Relaxed point defects in AlC3Si3N (P3m1)

Each is one defect in a periodic cell, named by the atoms that it adds and removes. Nearby atoms may have rearranged, and its site needn't be the most stable one. Unless it was free, the lattice is the bulk crystal's, which may come from another functional.

Zn in place of one Al atom (Al11C36N12Si36Zn, charge +1), loosely relaxed in r2SCAN:
96
Lattice="0 0 10.0741 9.2478 5.3392 0 0 10.6785 0" pbc="T T T"
Al 3.221 10.535 0.044
Al 6.006 5.188 0.05
Zn 9.238 15.7 0.209
C 1.531 2.669 1.91
C 4.619 2.669 1.927
C 3.088 5.332 1.915
C 6.178 5.342 1.949
C 1.546 8.007 1.916
C 4.627 8.008 1.927
C 7.715 8.008 1.908
C 3.067 10.682 1.946
C 6.157 10.672 1.915
C 9.247 10.696 1.913
C 7.699 13.346 1.916
C 9.246 16.001 2.096
Si 3.068 1.792 2.523
Si 4.612 4.443 2.54
Si 1.533 4.458 2.509
Si 3.082 7.112 2.518
Si 6.175 7.131 2.523
Si 9.246 7.118 2.532
Si 4.631 9.782 2.538
Si 7.711 9.797 2.509
Si 6.162 12.452 2.518
Si 9.246 12.468 2.52
Si 1.543 9.767 2.559
Si 7.701 15.106 2.56
C 3.076 1.786 4.442
C 1.54 4.464 4.423
C -0.001 7.135 4.431
C 3.089 7.112 4.434
C 6.17 7.125 4.442
C 9.247 7.127 4.435
C 1.566 9.772 4.448
C 7.706 9.802 4.423
C 6.157 12.451 4.434
C 7.681 15.111 4.449
C 4.634 4.454 4.462
C 4.613 9.793 4.46
Si 1.533 2.689 5.012
Si 3.083 5.341 5.036
Si -0.001 5.359 5.018
Si 1.552 8.001 5.033
Si 4.622 8.005 5.038
Si 7.714 8.028 5.013
Si 0 10.655 4.963
Si 6.164 10.679 5.036
Si 4.626 13.344 5.039
Si 7.696 13.34 5.034
Si 6.183 5.35 5.054
Si 3.066 10.688 5.052
C 0.001 10.617 6.827
C 1.527 2.702 6.91
C -0.001 5.376 6.926
C 1.556 8 6.937
C 7.719 8.042 6.912
C 7.689 13.339 6.937
C 4.622 2.669 6.96
C 3.096 5.332 6.957
C 6.213 5.364 7.022
C 4.623 8.007 6.96
C 3.036 10.703 7.016
C 6.149 10.671 6.958
Si 1.417 0.923 7.452
Si 3.072 3.547 7.537
Si 0.001 3.619 7.528
Si 1.552 6.233 7.539
Si 7.837 6.263 7.455
Si -0.001 8.864 7.517
Si 3.074 8.895 7.547
Si 6.176 8.885 7.537
Si 7.694 11.572 7.539
Si 6.173 14.234 7.548
Si 4.638 6.227 7.553
Si 4.61 11.566 7.552
N 0.836 1.13 9.155
N 8.436 6.474 9.153
N 3.048 3.505 9.327
N 0.003 3.725 9.303
N 1.575 6.225 9.32
N 4.644 6.196 9.344
N 6.201 8.84 9.327
N 3.099 8.866 9.336
N 4.597 11.533 9.344
N 7.671 11.561 9.32
N 9.246 14.059 9.262
N 6.147 14.201 9.337
Al 1.433 2.747 10.024
Al 3.058 5.305 10.023
Al 0 5.424 10.022
Al 1.547 7.977 10.019
Al 4.663 7.968 10.039
Al 7.821 8.085 10.024
Al 6.186 10.642 10.024
Al 4.582 13.305 10.039
Al 7.699 13.314 10.02

Zn in place of one Al atom (Al22C69N23Si69Zn, charge -1), relaxed in r2SCAN:
184
Lattice="1.5413 8.0088 10.0741 10.7891 8.0088 0 -9.2478 10.6785 0" pbc="T T T"
Zn 0 10.682 0.03
C 1.54 2.668 1.916
C 0 5.34 1.914
C 3.082 5.338 1.917
C -4.622 8.009 1.914
C -1.541 8.01 1.922
C 1.542 8.01 1.922
C 4.622 8.009 1.917
C 7.706 8.007 1.918
C -6.166 10.677 1.918
C -3.082 10.678 1.92
C 3.084 10.678 1.923
C 6.166 10.678 1.918
C 9.248 10.677 1.919
C -4.624 13.347 1.916
C -1.541 13.348 1.921
C 1.542 13.348 1.922
C 4.624 13.347 1.916
C 7.707 13.348 1.916
C -3.085 16.017 1.916
C 0 16.015 1.918
C 3.085 16.018 1.918
C 1.541 18.684 1.916
C 0.001 10.679 2.024
Si 1.54 4.45 2.512
Si -1.54 4.451 2.512
Si -3.079 7.121 2.512
Si 0 7.123 2.514
Si 3.079 7.12 2.513
Si 6.161 7.117 2.513
Si -4.619 9.79 2.513
Si -1.537 9.792 2.528
Si 1.538 9.791 2.529
Si 4.621 9.79 2.514
Si 7.705 9.787 2.516
Si 10.789 9.785 2.517
Si -6.164 12.458 2.514
Si -3.079 12.456 2.514
Si 0 12.455 2.528
Si 3.08 12.457 2.515
Si 6.166 12.459 2.513
Si -4.626 15.126 2.513
Si -1.543 15.123 2.513
Si 1.543 15.123 2.516
Si 4.628 15.127 2.512
Si 0.001 17.794 2.516
Si 3.083 17.796 2.518
C 1.54 4.452 4.431
C 0.001 7.122 4.44
C 3.082 7.119 4.437
C -4.623 9.787 4.433
C 4.625 9.789 4.438
C 7.707 9.788 4.434
C -6.165 12.458 4.433
C -3.082 12.456 4.439
C 3.081 12.458 4.441
C 6.166 12.457 4.435
C 9.249 12.461 4.431
C -4.625 15.126 4.435
C -1.545 15.127 4.433
C 1.541 15.128 4.436
C 4.626 15.126 4.431
C 7.708 15.128 4.436
C -3.086 17.796 4.432
C -0.001 17.797 4.434
C 3.082 17.797 4.435
C 1.541 20.467 4.434
C -1.549 9.785 4.453
C 1.551 9.785 4.455
C 0 12.469 4.454
Si 0 5.342 5.03
Si -1.543 8.011 5.037
Si 1.543 8.011 5.037
Si 4.623 8.009 5.03
Si -3.084 10.676 5.036
Si 0.001 10.68 5.03
Si 3.084 10.678 5.039
Si 6.166 10.677 5.032
Si 9.249 10.681 5.03
Si -4.624 13.345 5.032
Si -1.541 13.349 5.037
Si 4.623 13.347 5.031
Si 7.707 13.349 5.029
Si 1.54 13.351 5.04
Si -6.166 16.018 5.029
Si -3.084 16.017 5.029
Si -0.003 16.016 5.031
Si 3.084 16.016 5.031
Si 6.165 16.017 5.029
Si -1.544 18.685 5.03
Si 1.541 18.686 5.043
Si 4.625 18.685 5.03
Si 3.082 21.359 5.03
C 6.168 10.677 6.95
C 4.629 13.347 6.949
C 7.71 13.351 6.946
C 10.79 13.35 6.948
C -6.167 16.02 6.946
C -3.087 16.016 6.947
C -0.006 16.015 6.937
C 3.089 16.014 6.937
C 6.168 16.017 6.947
C -4.627 18.687 6.947
C -1.547 18.684 6.936
C 4.629 18.685 6.937
C 0.001 21.363 6.936
C 3.082 21.363 6.936
C 1.541 8.008 6.956
C -3.082 10.677 6.954
C 0.001 10.679 6.955
C 3.086 10.68 6.957
C -4.628 13.346 6.95
C -1.547 13.348 6.954
C 1.543 13.352 6.958
C 9.25 16.017 6.955
C 1.541 18.688 6.953
Si 4.629 11.568 7.55
Si 7.712 11.57 7.548
Si -3.088 14.238 7.549
Si 6.168 14.239 7.546
Si 9.25 14.238 7.55
Si -7.707 16.908 7.55
Si -4.626 16.907 7.546
Si -1.54 16.909 7.542
Si 4.621 16.91 7.543
Si 7.706 16.907 7.55
Si -3.082 19.573 7.548
Si 1.542 22.243 7.543
Si 4.619 22.248 7.548
Si 0.001 8.9 7.55
Si 3.083 8.899 7.55
Si -1.543 11.569 7.55
Si 1.543 11.572 7.55
Si -0.004 14.242 7.55
Si 3.088 14.241 7.55
Si 1.541 16.901 7.556
Si -0.006 19.58 7.554
Si 3.088 19.58 7.555
Si 6.163 19.573 7.551
N 3.079 8.899 9.332
N -1.54 11.566 9.333
N 1.543 11.57 9.333
N 4.63 11.567 9.332
N -3.088 14.239 9.33
N -0.012 14.229 9.33
N 3.096 14.229 9.331
N 6.168 14.243 9.328
N 9.251 14.239 9.332
N 1.541 16.807 9.293
N -4.625 16.911 9.328
N -1.543 16.908 9.323
N 4.624 16.91 9.325
N 7.707 16.906 9.332
N 10.788 16.91 9.333
N -3.096 19.574 9.328
N -0.089 19.629 9.292
N 3.171 19.63 9.293
N 6.178 19.574 9.331
N 1.542 22.248 9.324
N -1.543 22.263 9.328
N 4.626 22.262 9.328
N 3.082 24.917 9.332
Al 1.539 8.008 10.024
Al 0.002 10.682 10.025
Al 3.086 10.681 10.023
Al -1.546 13.349 10.022
Al 4.629 13.348 10.023
Al 1.542 13.359 10.017
Al 7.707 13.351 10.023
Al -3.078 16.022 10.019
Al 0.011 16.027 10.019
Al 3.07 16.027 10.019
Al 6.157 16.023 10.022
Al 9.247 16.017 10.024
Al -4.624 18.688 10.024
Al -1.529 18.694 10.018
Al 4.61 18.695 10.021
Al 7.706 18.687 10.024
Al 0.001 21.342 10.019
Al 3.082 21.343 10.02
Al -3.072 21.353 10.019
Al 6.157 21.355 10.019
Al 1.543 24.017 10.023
Al 4.626 24.028 10.024
